Relaxed crystal structures

PaURu2 (F-43m), relaxed in PBE:
{"group": "F-43m", "cell": {"a": 6.583}, "sites": [["U", "4a", 0, 0, 0], ["Pa", "4c", 0.25, 0.25, 0.25], ["Ru", "4b", 0.5, 0.5, 0.5], ["Ru", "4d", 0.75, 0.75, 0.75]]}

Pa2UMo (Fm-3m), relaxed in PBE:
{"group": "Fm-3m", "cell": {"a": 6.988}, "sites": [["U", "4a", 0, 0, 0], ["Mo", "4b", 0.5, 0.5, 0.5], ["Pa", "8c", 0.25, 0.25, 0.25]]}

UMgRu2 (Fm-3m), relaxed in PBE:
{"group": "Fm-3m", "cell": {"a": 6.515}, "sites": [["U", "4a", 0, 0, 0], ["Mg", "4b", 0.5, 0.5, 0.5], ["Ru", "8c", 0.25, 0.25, 0.25]]}

UMgOs2 (Fm-3m), relaxed in PBE:
{"group": "Fm-3m", "cell": {"a": 6.555}, "sites": [["U", "4a", 0, 0, 0], ["Mg", "4b", 0.5, 0.5, 0.5], ["Os", "8c", 0.25, 0.25, 0.25]]}

UTc2Sb (Fm-3m), relaxed in PBE:
{"group": "Fm-3m", "cell": {"a": 6.658}, "sites": [["U", "4a", 0, 0, 0], ["Sb", "4b", 0.5, 0.5, 0.5], ["Tc", "8c", 0.25, 0.25, 0.25]]}
